Relaxed structures from a DFT study of N on O's site in amorphous In-Ga-Zn oxide (In:Ga:Zn = 10:1:1)

They can include metastable forms and reference structures, such as a clean host or a free molecule. Learned potentials proposed many of the starting structures, and made any amorphous part.

A periodic cell (Ga6In60NO104Zn6, charge -1), relaxed in r2SCAN:
177
Lattice="13.3139 0 0 0 13.3139 0 0 0 13.3139" pbc="T T T"
O 12.456 2.195 0.009
In 12.989 7.787 0.014
O 1.885 7.764 0.077
In 6.279 3.412 0.227
O 2.444 4.832 0.16
Zn 10.819 5.594 0.235
O 8.594 10.76 0.191
In 6.404 6.79 0.336
O 1.826 2.368 0.448
In 6.634 9.758 0.505
In 10.067 9.471 0.811
O 5.967 11.773 0.761
O 12.708 5.639 0.855
In 8.107 12.692 0.894
O 4.621 2.35 0.962
O 4.922 8.43 1.041
In 2.9 9.537 1.004
O 10.005 0.201 1.106
O 4.899 5.484 1.101
In 12.91 11.352 1.076
In 0.46 1.046 1.275
In 2.988 6.481 1.445
O 9.634 3.118 1.647
Ga 8.527 4.68 1.664
O 1.269 10.568 1.92
In 2.942 3.427 1.96
O 10.023 5.726 2.039
O 7.009 3.609 2.249
O 11.271 10.693 2.227
O 7.424 6.291 2.268
O 6.979 0.415 2.37
O 12.716 7.927 2.404
O 12.82 13.056 2.5
O 2.715 8.157 2.693
O 6.491 9.817 2.711
In 5.334 12.023 2.703
O 9.336 8.915 2.797
O 3.728 10.652 2.785
In 5.636 1.973 2.874
O 2.147 5.193 2.871
In 11.955 5.836 2.982
In 10.769 12.714 2.981
O 4.226 0.433 3.158
O 1.601 1.982 3.217
O 12.095 3.604 3.231
In 5.85 5.205 3.181
Ga 10.376 2.871 3.295
In 4.795 8.695 3.329
O 8.85 11.904 3.357
O 4.395 3.642 3.484
In 11.327 9.056 3.581
Ga 2.034 10.86 3.573
In 8.627 7.038 3.746
In 1.061 7.783 3.915
O 10.026 1.212 4.023
O 4.674 6.694 3.981
In 7.947 10.216 4.145
Ga 2.802 0.858 4.189
In 7.866 0.197 4.351
O 10.594 7.015 4.353
O 1.919 12.522 4.422
O 6.361 11.927 4.524
In 0.237 3.043 4.6
O 9.588 3.948 4.604
O 13.141 6.263 4.644
O 6.687 1.962 4.748
In 3.231 5.311 4.745
O 1.106 9.759 4.75
O 7.046 5.393 4.969
O 11.464 12.312 4.996
Zn 7.748 3.596 5.187
O 7.971 8.404 5.215
O 4.572 9.568 5.241
In 0.106 12.686 5.373
O 1.66 4.174 5.553
O 2.22 7.051 5.574
O 11.582 9.371 5.592
O 3.377 1.585 5.741
O 12.945 1.38 5.804
In 10.619 0.611 6.082
Ga 10.618 4.181 6.131
In 5.412 11.248 6.246
O 8.646 0.082 6.285
O 12.436 4.004 6.295
O 4.399 4.195 6.259
In 5.358 1.972 6.437
In 10.839 7.56 6.356
In 0.554 5.742 6.635
In 3.375 8.549 6.564
O 7.376 10.603 6.75
Zn 2.758 3.156 6.81
In 13.273 9.553 6.811
In 5.923 5.448 6.869
O 10.071 5.697 6.937
O 10.278 2.595 7.071
O 7.022 3.371 7.073
O 5.833 13.232 7.137
O 0.438 11.644 7.166
In 7.544 8.588 7.298
O 12.73 7.476 7.367
O 4.63 7.159 7.459
O 1.788 9.203 7.724
In 12.523 2.313 7.788
O 4.242 10.557 7.838
O 9.571 8.273 7.935
In 7.851 12.384 7.915
O 11.467 0.323 8.023
O 7.338 6.509 7.971
O 1.301 2.849 8.113
O 2.139 5.639 8.081
In 8.551 2.745 8.333
O 2.825 13.092 8.3
O 4.359 2.056 8.365
In 2.232 11.127 8.462
Zn 12.382 11.994 8.533
O 12.061 9.983 8.746
In 9.291 6.179 8.797
O 12.817 5.187 8.859
Ga 3.513 6.576 8.926
Zn 10.138 9.819 9.002
In 4.837 13.157 9.015
O 8.482 0.847 9.166
In 2.246 1.465 9.282
O 4.979 5.322 9.282
O 6.785 8.843 9.286
O 9.318 11.589 9.252
O 9.639 4.138 9.506
In 12.661 7.2 9.495
O 6.54 11.853 9.511
In 1.363 4.509 9.73
In 5.138 10.045 9.787
Zn 10.304 13.307 9.779
O 12.476 2.396 9.866
In 5.063 3.287 9.853
In 6.245 6.938 9.931
O 3.802 8.336 9.866
O 7.171 3.188 10.031
O 10.769 6.649 10.255
O 1.244 10.857 10.286
In 11.582 4.241 10.422
O 3.991 11.752 10.455
O 12.055 12.28 10.461
O 2.872 3.096 10.575
O 2.547 6.175 10.612
O 8.124 6.27 10.674
O 5.299 0.999 10.851
O 9.656 9.567 10.932
In 12.589 10.248 10.913
O 1.439 0.7 11
In 7.443 1.212 10.956
In 8.081 10.982 11.012
N 0.075 8.231 11.152
In 2.199 8.482 11.24
In 12.651 0.825 11.421
O 10.501 1.077 11.433
In 8.461 4.263 11.39
O 0.077 4.673 11.399
In 9.382 7.67 11.643
O 6.173 10.298 11.745
O 5.398 6.696 11.823
In 2.12 12.106 11.756
O 4.968 3.612 11.948
In 3.83 5.365 12.006
In 5.303 12.305 12.111
O 7.526 12.808 12.088
O 10.414 4.203 12.266
In 3.475 1.893 12.386
O 2.828 10.197 12.417
O 7.988 2.41 12.603
O 3.551 13.202 12.873
O 12.148 9.927 13.053
O 0.37 12.785 13.067
O 10.771 7.591 13.241
O 7.913 8.147 13.174
In 10.208 2.008 13.268
In 0.431 4.028 13.264
O 7.708 5.018 13.268

A periodic cell (Ga6In60NO104Zn6, charge -1), relaxed in HSE06:
177
Lattice="13.3139 0 0 0 13.3139 0 0 0 13.3139" pbc="T T T"
O 12.458 2.22 0.018
In 12.994 7.803 0.006
O 1.89 7.747 0.085
In 6.295 3.397 0.228
O 2.445 4.833 0.189
Zn 10.821 5.627 0.23
O 8.596 10.758 0.241
In 6.386 6.785 0.324
O 1.833 2.374 0.462
In 6.648 9.76 0.506
O 12.707 5.657 0.849
In 10.141 9.544 0.786
O 5.961 11.767 0.763
In 8.095 12.693 0.884
O 4.631 2.358 0.968
O 4.917 8.461 1.026
In 2.903 9.534 0.998
O 9.967 0.217 1.128
O 4.893 5.505 1.079
In 12.943 11.38 1.065
In 0.454 1.059 1.239
In 2.998 6.477 1.482
O 9.653 3.14 1.657
Ga 8.523 4.679 1.666
O 1.295 10.601 1.902
In 2.942 3.419 1.979
O 10.016 5.749 2.037
O 7.004 3.606 2.242
O 11.32 10.731 2.224
O 7.425 6.276 2.29
O 6.973 0.395 2.379
O 12.729 7.946 2.397
O 12.801 13.09 2.444
O 2.703 8.172 2.678
O 6.513 9.78 2.714
In 5.323 12.032 2.698
O 9.412 8.976 2.751
O 3.735 10.654 2.797
In 5.641 1.97 2.882
O 2.158 5.179 2.881
In 11.962 5.864 2.978
In 10.774 12.736 2.984
O 4.223 0.439 3.153
O 1.605 2.001 3.234
In 5.858 5.199 3.204
Ga 10.365 2.892 3.32
O 12.076 3.645 3.272
In 4.794 8.703 3.32
O 8.88 11.904 3.427
O 4.403 3.636 3.475
In 8.714 7.152 3.59
In 11.382 9.101 3.574
Ga 2.031 10.867 3.567
O 4.625 6.686 3.885
In 1.077 7.79 3.915
O 10.036 1.224 4.032
Ga 2.797 0.859 4.185
In 7.933 10.23 4.157
O 10.62 7.053 4.329
In 7.849 0.178 4.362
O 1.896 12.531 4.411
O 6.341 11.906 4.517
In 0.23 3.062 4.602
O 9.564 3.94 4.638
O 13.156 6.281 4.629
In 3.24 5.297 4.748
O 1.099 9.756 4.723
O 6.668 1.926 4.761
O 6.902 5.305 5.035
O 11.499 12.361 4.986
Zn 7.719 3.578 5.224
O 8.011 8.395 5.161
O 4.585 9.533 5.252
In 0.122 12.718 5.416
O 1.646 4.186 5.556
O 2.233 7.04 5.56
O 11.603 9.371 5.587
O 3.38 1.56 5.746
O 12.987 1.408 5.82
In 10.603 0.611 6.083
Ga 10.612 4.184 6.151
O 8.646 0.059 6.282
O 12.431 4.015 6.316
O 4.35 4.18 6.284
In 10.833 7.568 6.337
In 5.418 11.216 6.251
In 5.349 1.936 6.457
In 0.56 5.763 6.616
In 3.379 8.521 6.56
O 7.375 10.572 6.73
Zn 2.728 3.128 6.792
In 13.268 9.549 6.818
In 5.884 5.398 6.926
O 10.093 5.713 6.944
O 10.269 2.593 7.08
O 7.004 3.313 7.115
O 5.831 13.198 7.141
O 0.436 11.637 7.168
In 7.547 8.553 7.258
O 12.72 7.47 7.37
O 4.598 7.131 7.473
O 1.797 9.224 7.674
In 12.529 2.314 7.779
O 4.244 10.558 7.843
O 9.558 8.284 7.899
In 7.853 12.367 7.902
O 11.476 0.318 7.996
O 7.343 6.489 7.958
O 1.308 2.847 8.146
O 2.078 5.691 8.119
O 2.846 13.083 8.328
O 4.387 2.027 8.392
In 8.555 2.746 8.359
In 2.239 11.127 8.437
Zn 12.374 11.988 8.534
In 9.298 6.192 8.794
O 12.058 9.971 8.755
O 12.789 5.189 8.924
Ga 3.503 6.565 8.948
Zn 10.13 9.808 9.009
In 4.855 13.132 9.023
O 8.485 0.851 9.182
O 4.993 5.295 9.25
O 6.726 8.804 9.232
O 9.317 11.595 9.228
In 2.271 1.46 9.289
O 9.638 4.154 9.511
In 12.638 7.199 9.5
O 6.552 11.82 9.485
In 1.362 4.507 9.741
O 12.422 2.364 9.841
In 5.123 10.018 9.788
Zn 10.305 13.311 9.776
In 5.074 3.273 9.866
In 6.257 6.906 9.915
O 3.76 8.33 9.881
O 7.179 3.191 10.061
O 10.733 6.74 10.238
O 1.244 10.903 10.247
In 11.585 4.199 10.431
O 4.018 11.732 10.467
O 12.042 12.267 10.461
O 2.89 3.063 10.587
O 2.581 6.122 10.636
O 8.128 6.273 10.673
O 5.344 0.965 10.845
O 9.574 9.577 10.922
In 12.638 10.253 10.896
O 1.406 0.683 10.961
In 7.458 1.215 10.969
In 8.047 11.001 10.967
N 0.086 8.23 11.147
In 2.199 8.447 11.272
In 12.648 0.812 11.404
In 8.466 4.277 11.395
O 0.089 4.593 11.403
O 10.52 1.064 11.468
In 9.351 7.695 11.652
O 6.175 10.304 11.741
In 2.129 12.117 11.727
O 5.406 6.664 11.798
O 4.974 3.596 11.957
In 3.846 5.35 12.055
In 5.312 12.305 12.109
O 7.535 12.8 12.086
O 10.412 4.233 12.255
In 3.484 1.91 12.409
O 2.747 10.195 12.421
O 8.001 2.41 12.609
O 3.556 13.219 12.829
O 12.168 9.955 13.043
O 0.379 12.8 13.047
O 10.767 7.634 13.226
O 7.871 8.131 13.169
In 10.218 2.006 13.288
In 0.441 4.043 13.282
O 7.701 5.011 13.275
